Relaxed crystal structures

Ba3Bi2 (Pnma), relaxed in r2SCAN+rVV10:
{"group": "Pbnm", "cell": {"a": 12.866, "b": 13.846, "c": 5.097}, "sites": [["Bi", "4c", 0.3064, 0.9967, 0.25], ["Bi", "4c", 0.5035, 0.3037, 0.25], ["Ba", "4c", 0.8756, 0.0451, 0.25], ["Ba", "4c", 0.5502, 0.8845, 0.25], ["Ba", "4c", 0.1993, 0.2324, 0.25]]}

Ba3Bi2 (R-3c), relaxed in r2SCAN+rVV10:
{"group": "R-3c", "cell": {"a": 8.956, "c": 22.989}, "sites": [["Bi", "12c", 0, 0, 0.3569], ["Ba", "18e", 0.2909, 0, 0.25]]}

RbBa2BiTe (Pnma), relaxed in r2SCAN+rVV10:
{"group": "Pbnm", "cell": {"a": 12.541, "b": 13.655, "c": 5.269}, "sites": [["Te", "4c", 0.2895, 0.9896, 0.25], ["Bi", "4c", 0.5178, 0.3053, 0.25], ["Ba", "4c", 0.8816, 0.0541, 0.25], ["Rb", "4c", 0.5561, 0.8967, 0.25], ["Ba", "4c", 0.2028, 0.2312, 0.25]]}

Ba3BiAs (Pnma), relaxed in r2SCAN+rVV10:
{"group": "Pnma", "cell": {"a": 8.97, "b": 11.952, "c": 8.332}, "sites": [["Ba", "4c", 0.0566, 0.25, 0.125], ["Ba", "8d", 0.1915, 0.0621, 0.687], ["Bi", "4c", 0.423, 0.25, 0.9737], ["As", "4a", 0, 0, 0]]}

Ba3BiAs (Cmcm), relaxed in r2SCAN+rVV10:
{"group": "Cmcm", "cell": {"a": 4.849, "b": 15.625, "c": 11.481}, "sites": [["Bi", "4c", 0, 0.2484, 0.25], ["As", "4a", 0, 0, 0], ["Ba", "4c", 0, 0.9097, 0.25], ["Ba", "8f", 0.5, 0.1372, 0.059]]}

Ba3SbAs (Pnma), relaxed in r2SCAN+rVV10:
{"group": "Pnma", "cell": {"a": 8.931, "b": 11.815, "c": 8.295}, "sites": [["Ba", "4c", 0.0636, 0.25, 0.1334], ["Ba", "8d", 0.1901, 0.0654, 0.6864], ["Sb", "4c", 0.4213, 0.25, 0.9729], ["As", "4a", 0, 0, 0]]}

Ba3SnTe (Pnma), relaxed in r2SCAN:
{"group": "Pbnm", "cell": {"a": 12.769, "b": 13.771, "c": 5.125}, "sites": [["Te", "4c", 0.3115, 0.9935, 0.25], ["Sn", "4c", 0.508, 0.3014, 0.25], ["Ba", "4c", 0.8775, 0.0539, 0.25], ["Ba", "4c", 0.5521, 0.8773, 0.25], ["Ba", "4c", 0.1985, 0.2274, 0.25]]}

Ba2HgSb2 (Ibam), relaxed in r2SCAN:
{"group": "Ibam", "cell": {"a": 7.346, "b": 14.447, "c": 7.256}, "sites": [["Hg", "4a", 0, 0, 0.25], ["Sb", "8j", 0.2811, 0.3832, 0], ["Ba", "8j", 0.2928, 0.1356, 0]]}

Ba3Sb2 (Pnma), relaxed in r2SCAN+rVV10:
{"group": "Pbnm", "cell": {"a": 12.692, "b": 13.66, "c": 5.02}, "sites": [["Sb", "4c", 0.3066, 0.997, 0.25], ["Sb", "4c", 0.5039, 0.3038, 0.25], ["Ba", "4c", 0.8757, 0.0445, 0.25], ["Ba", "4c", 0.5495, 0.8845, 0.25], ["Ba", "4c", 0.1992, 0.2328, 0.25]]}

Ba3Sb2 (Pnma), relaxed in r2SCAN+rVV10:
{"group": "Pnma", "cell": {"a": 9.025, "b": 5.052, "c": 19.009}, "sites": [["Ba", "4c", 0.0131, 0.25, 0.1083], ["Ba", "4c", 0.1409, 0.25, 0.7165], ["Ba", "4c", 0.374, 0.25, 0.9355], ["Sb", "4c", 0.15, 0.25, 0.3002], ["Sb", "4c", 0.2713, 0.25, 0.5445]]}

Ba3Sb2 (I-42d), relaxed in r2SCAN+rVV10:
{"group": "I-42d", "cell": {"a": 10.501, "c": 31.501}, "sites": [["Ba", "16e", 0.0686, 0.1813, 0.0663], ["Ba", "16e", 0.0729, 0.1866, 0.3921], ["Ba", "16e", 0.0841, 0.1584, 0.7326], ["Sb", "8c", 0, 0, 0.1654], ["Sb", "8d", 0.3794, 0.25, 0.125], ["Sb", "16e", 0.1402, 0.2426, 0.2885]]}
